Relaxed structures: MgCu2In2S5

The Mg and In atoms of MgCu2In2S5 were arranged in different patterns on the sites that they share. All patterns used one cell of 20 atoms with 6 of these sites, and the atoms and the lattice relaxed.

MgCu2In2S5 (P1), Cm order, relaxed in r2SCAN (VASP):
20
Lattice="-1.4836 -3.9536 5.3063 1.4827 -3.9534 -5.3063 10.2445 1.9779 0.0155" pbc="T T T"
S 4.993 -1.976 -2.835
Mg 2.58 -1.975 -2.205
S 8.721 -1.976 -1.761
Cu 6.532 -1.978 -1.06
S 2.198 -3.952 -0.833
Cu 10.246 -1.974 0.005
S 6.17 -3.955 0.083
S 6.17 -0.001 0.083
In 3.873 -3.953 0.971
In 3.873 0.001 0.971
S -0.29 -5.929 1.141
S -0.29 -1.976 1.141
In 7.691 -3.953 2.092
In 7.691 0 2.092
S 3.51 -1.976 2.472
Mg 1.097 -1.975 3.102
S 7.237 -1.976 3.545
Cu 5.048 -1.978 4.246
S 0.715 -3.952 4.473
Cu 8.763 -1.975 5.311

MgCu2In2S5 (P1), Cm order, relaxed in PBEsol (GPAW):
20
Lattice="-1.4744 -3.9308 5.2784 1.4745 -3.9309 -5.2785 10.1924 1.9653 0.0178" pbc="T T T"
S 4.986 -1.965 -2.806
Mg 2.568 -1.965 -2.199
S 8.677 -1.965 -1.733
Cu 6.499 -1.966 -1.054
S 2.168 -3.931 -0.816
Cu 10.193 -1.965 0.007
S 6.147 -3.932 0.069
S 6.147 -0.001 0.069
In 3.859 -3.93 0.965
In 3.859 0.001 0.965
S -0.294 -5.896 1.115
S -0.294 -1.966 1.115
In 7.645 -3.931 2.085
In 7.645 0 2.085
S 3.511 -1.965 2.473
Mg 1.093 -1.965 3.08
S 7.202 -1.965 3.546
Cu 5.025 -1.966 4.225
S 0.693 -3.931 4.462
Cu 8.719 -1.965 5.285

MgCu2In2S5 (P1), P1 order, relaxed in PBEsol (GPAW):
20
Lattice="-1.4816 -3.9334 5.2809 1.4812 -3.9335 -5.2811 10.2041 1.9672 0.0232" pbc="T T T"
S 5.042 -1.975 -2.757
Mg 2.623 -1.966 -2.2
S 8.746 -2.005 -1.745
Cu 6.596 -1.961 -1.016
S 2.199 -3.914 -0.742
Cu 10.178 -5.889 0.018
Cu 10.186 -1.974 0.022
S 6.23 -3.927 0.1
S 6.232 -0.008 0.105
In 3.971 -3.961 1.017
In 3.986 0.029 0.989
S -0.281 -1.965 1.109
S -0.265 -5.9 1.154
Mg 7.667 0.002 2.102
In 7.686 -3.935 2.18
S 3.599 -1.959 2.516
In 1.114 -1.967 3.076
S 7.256 -1.929 3.531
Cu 5.119 -1.973 4.296
S 0.707 -3.953 4.534

MgCu2In2S5 (Cc), relaxed in PBEsol (GPAW):
{"group": "Cc", "cell": {"a": 6.748, "b": 19.632, "c": 6.749, "beta": 108.85}, "sites": [["Cu", "4a", 0.3421, 0.3479, 0.5003], ["Cu", "4a", 0.3479, 0.1523, 0.5016], ["In", "4a", 0.3411, 0.2514, 0.0046], ["In", "4a", 0.3459, 0.0536, 0.0091], ["Mg", "4a", 0.3331, 0.4465, 0.0048], ["S", "4a", 0.1997, 0.1509, 0.1445], ["S", "4a", 0.2042, 0.3495, 0.1435], ["S", "4a", 0.2206, 0.056, 0.6181], ["S", "4a", 0.2302, 0.4453, 0.6234], ["S", "4a", 0.2305, 0.2496, 0.6153]]}

MgCu2In2S5 (Cm), relaxed in r2SCAN (VASP):
{"group": "Cm", "cell": {"a": 6.78, "b": 19.815, "c": 3.979, "beta": 125.92}, "sites": [["Cu", "4b", 0.0936, 0.0893, 0.9969], ["In", "4b", 0.1154, 0.3085, 0.0202], ["Mg", "2a", 0.0949, 0.5, 0.9983], ["S", "2a", 0.3498, 0, 0.2533], ["S", "4b", 0.3283, 0.1942, 0.233], ["S", "4b", 0.3856, 0.4039, 0.2892]]}

MgCu2In2S5 (Cm), relaxed in PBEsol (GPAW):
{"group": "Cm", "cell": {"a": 6.753, "b": 19.68, "c": 3.954, "beta": 125.84}, "sites": [["Cu", "4b", 0.4049, 0.4085, 0.001], ["In", "4b", 0.3833, 0.1924, 0.9796], ["Mg", "2a", 0.4061, 0, 0.0019], ["S", "2a", 0.1565, 0.5, 0.7523], ["S", "4b", 0.1122, 0.0963, 0.7082], ["S", "4b", 0.173, 0.3074, 0.7691]]}
